Relaxed structures: P21/m Nb2Se3(10-1) on P63/mmc Mg(0001)

4 cells of Nb2Se3(10-1) on 16 of Mg(0001), with [111] along [10-10]; the film is strained by +4.3% and −4.8% in the plane and +0.2% along its normal. The learned potential PET-MAD placed the film on the substrate, for up to three pairs of terminations. DFT then relaxed up to 6 Å on each side of the interface, with the rest of the substrate held and the rest of the film rigid, and the same atoms of each slab alone.

The interface (80 Mg, 32 Nb and 48 Se atoms), relaxed in r2SCAN+rVV10:
160
Lattice="-9.4253 5.4417 0 -10.9962 -8.1625 0 0 0 35.84" pbc="T T F"
Mg -14.138 -4.534 6.88
Mg -10.996 -4.534 6.88
Mg -7.854 -4.534 6.88
Mg -18.85 -1.814 6.88
Mg -15.709 -1.814 6.88
Mg -12.567 -1.814 6.88
Mg -9.425 -1.814 6.88
Mg -6.283 -1.814 6.88
Mg -3.142 -1.814 6.88
Mg -14.138 0.907 6.88
Mg -10.996 0.907 6.88
Mg -7.854 0.907 6.88
Mg -4.712 0.907 6.88
Mg -1.571 0.907 6.88
Mg -9.425 3.628 6.88
Mg -6.283 3.628 6.88
Mg -10.995 -6.35 9.496
Mg -15.707 -3.629 9.496
Mg -12.566 -3.629 9.496
Mg -9.424 -3.629 9.496
Mg -6.282 -3.629 9.496
Mg -17.278 -0.908 9.496
Mg -14.137 -0.908 9.496
Mg -10.995 -0.908 9.496
Mg -7.853 -0.908 9.496
Mg -4.711 -0.908 9.496
Mg -1.57 -0.908 9.496
Mg -12.566 1.813 9.496
Mg -9.424 1.813 9.496
Mg -6.282 1.813 9.496
Mg -3.14 1.813 9.496
Mg -7.853 4.534 9.496
Mg -14.138 -4.535 12.094
Mg -10.996 -4.535 12.094
Mg -7.854 -4.535 12.094
Mg -18.851 -1.814 12.094
Mg -15.709 -1.814 12.094
Mg -12.567 -1.814 12.094
Mg -9.425 -1.814 12.094
Mg -6.283 -1.814 12.094
Mg -3.142 -1.814 12.094
Mg -14.138 0.907 12.094
Mg -10.996 0.907 12.094
Mg -7.854 0.907 12.094
Mg -4.713 0.907 12.094
Mg -1.571 0.907 12.094
Mg -9.425 3.628 12.094
Mg -6.284 3.628 12.094
Mg -6.327 -3.651 14.644
Mg -15.689 -3.649 14.649
Mg -14.104 -0.889 14.62
Mg -7.845 -0.936 14.621
Mg -4.714 -0.933 14.642
Mg -6.261 1.789 14.643
Mg -3.116 1.799 14.634
Mg -11.005 -6.346 14.709
Mg -9.437 -3.657 14.678
Mg -18.841 -3.622 14.669
Mg -12.525 -3.622 14.672
Mg -17.325 -0.889 14.686
Mg -10.961 -0.893 14.714
Mg -1.571 -0.879 14.735
Mg -9.393 1.837 14.706
Mg -12.535 1.855 14.723
Mg -15.696 -1.79 17.052
Mg -14.183 0.945 17.101
Mg -4.702 0.881 17.143
Mg -14.062 -4.56 17.174
Mg -9.366 -1.879 17.211
Mg -6.255 -1.864 17.156
Mg -12.578 -1.751 17.163
Mg -7.819 0.818 17.165
Mg -6.201 3.573 17.164
Mg -18.841 -1.797 17.269
Mg -10.962 0.924 17.308
Mg -9.436 3.656 17.262
Mg -12.606 -7.203 17.37
Mg -10.984 -4.535 17.433
Mg -7.885 -4.523 17.41
Mg -3.171 -1.706 17.367
Se -18.481 -3.674 19.326
Se -12.953 0.371 19.375
Se -12.162 -2.922 19.537
Se -6.623 1.151 19.513
Se -14.96 -4.933 19.61
Se -9.472 -0.826 19.61
Se -10.329 2.464 19.578
Se -15.794 -1.597 19.656
Se -9.842 -5.879 19.863
Se -6.996 -3.853 19.934
Se -4.365 -1.825 19.877
Se -1.5 0.202 19.974
Nb -12.369 -5.436 20.29
Nb -9.516 -3.385 20.271
Nb -6.884 -1.342 20.305
Nb -4.003 0.667 20.288
Nb -14.34 -2.951 21.249
Nb -11.743 -0.944 21.226
Nb -8.865 1.146 21.23
Nb -6.258 3.144 21.193
Nb -14.608 -0.015 21.326
Nb -9.116 4.047 21.291
Nb -17.714 -2.197 21.354
Nb -12.231 1.889 21.362
Nb -10.263 -5.145 22.379
Nb -7.544 -3.098 22.403
Nb -4.768 -1.054 22.393
Nb -2.051 0.99 22.414
Se -12.777 -4.662 22.701
Se -10.06 -2.621 22.662
Se -7.29 -0.581 22.706
Se -4.572 1.472 22.657
Se -16.211 -3.472 22.949
Se -10.702 0.624 22.96
Se -7.931 2.642 23.03
Se -10.408 -7.695 23.128
Se -7.652 -5.658 23.096
Se -4.911 -3.601 23.148
Se -2.157 -1.57 23.099
Se -13.433 -1.439 23.055
Se -10.399 -5.05 25.38
Se -7.65 -3.009 25.38
Se -4.901 -0.969 25.38
Se -2.152 1.072 25.38
Se -14.027 -3.845 25.558
Se -11.277 -1.804 25.558
Se -8.528 0.236 25.558
Se -5.779 2.277 25.558
Se -17.374 -2.672 25.764
Se -14.625 -0.631 25.764
Se -11.876 1.41 25.764
Se -9.127 3.45 25.764
Nb -10.48 -7.615 26.035
Nb -7.731 -5.574 26.035
Nb -4.982 -3.534 26.035
Nb -2.233 -1.493 26.035
Nb -12.638 -5.183 27.205
Nb -9.889 -3.143 27.205
Nb -7.14 -1.102 27.205
Nb -4.391 0.939 27.205
Nb -15.748 -4.416 27.358
Nb -12.999 -2.375 27.358
Nb -10.25 -0.335 27.358
Nb -7.501 1.706 27.358
Nb -17.866 -1.939 28.098
Nb -15.117 0.102 28.098
Nb -12.368 2.142 28.098
Nb -9.619 4.183 28.098
Se -10.937 -6.939 28.552
Se -8.188 -4.898 28.552
Se -5.439 -2.858 28.552
Se -2.689 -0.817 28.552
Se -14.354 -5.731 29.044
Se -11.605 -3.69 29.044
Se -15.3 -2.349 28.963
Se -8.856 -1.65 29.044
Se -12.551 -0.308 28.963
Se -6.107 0.391 29.044
Se -9.802 1.733 28.963
Se -7.053 3.773 28.963

The strained slab of P21/m Nb2Se3(10-1) alone (32 Nb and 48 Se atoms), relaxed in r2SCAN+rVV10:
80
Lattice="-9.4253 5.4417 0 -10.9962 -8.1625 0 0 0 23.04" pbc="T T F"
Se -15.679 -1.594 6.662
Se -10.181 2.487 6.662
Se -14.819 -4.978 6.758
Se -12.097 -2.926 6.806
Se -9.321 -0.896 6.758
Se -6.599 1.155 6.806
Se -18.48 -3.629 6.887
Se -12.982 0.452 6.887
Se -7.073 -3.765 7.242
Se -1.575 0.317 7.242
Se -9.763 -5.831 7.282
Se -4.265 -1.75 7.282
Nb -12.271 -5.362 7.704
Nb -9.587 -3.319 7.696
Nb -6.773 -1.281 7.704
Nb -4.089 0.762 7.696
Nb -14.497 -2.985 8.434
Nb -11.496 -0.879 8.44
Nb -8.999 1.096 8.434
Nb -5.998 3.202 8.44
Nb -17.314 -2.049 8.564
Nb -14.973 -0.102 8.621
Nb -11.816 2.033 8.564
Nb -9.475 3.98 8.621
Nb -10.28 -5.134 9.768
Nb -7.485 -3.1 9.769
Nb -4.782 -1.052 9.768
Nb -1.987 0.981 9.769
Se -12.8 -4.636 10.061
Se -10.024 -2.611 10.078
Se -13.413 -1.412 10.138
Se -7.301 -0.555 10.061
Se -4.526 1.47 10.078
Se -7.915 2.67 10.138
Se -16.14 -3.482 10.295
Se -10.641 0.599 10.295
Se -10.393 -7.684 10.424
Se -7.638 -5.657 10.449
Se -4.895 -3.603 10.424
Se -2.14 -1.576 10.449
Se -10.371 -5.057 12.692
Se -7.622 -3.016 12.692
Se -4.873 -0.975 12.692
Se -2.124 1.065 12.692
Se -13.999 -3.852 12.87
Se -11.25 -1.811 12.87
Se -8.501 0.229 12.87
Se -5.752 2.27 12.87
Se -17.346 -2.678 13.076
Se -14.597 -0.638 13.076
Se -11.848 1.403 13.076
Se -9.099 3.444 13.076
Nb -10.453 -7.622 13.347
Nb -7.704 -5.581 13.347
Nb -4.955 -3.54 13.347
Nb -2.206 -1.5 13.347
Nb -12.611 -5.19 14.517
Nb -9.862 -3.15 14.517
Nb -7.113 -1.109 14.517
Nb -4.364 0.932 14.517
Nb -15.721 -4.423 14.67
Nb -12.972 -2.382 14.67
Nb -10.223 -0.341 14.67
Nb -7.474 1.699 14.67
Nb -17.839 -1.946 15.41
Nb -15.09 0.095 15.41
Nb -12.341 2.135 15.41
Nb -9.592 4.176 15.41
Se -10.909 -6.946 15.864
Se -8.16 -4.905 15.864
Se -5.411 -2.864 15.864
Se -2.662 -0.824 15.864
Se -15.273 -2.355 16.276
Se -12.524 -0.315 16.276
Se -9.774 1.726 16.276
Se -7.025 3.767 16.276
Se -14.327 -5.738 16.356
Se -11.578 -3.697 16.356
Se -8.829 -1.656 16.356
Se -6.08 0.384 16.356
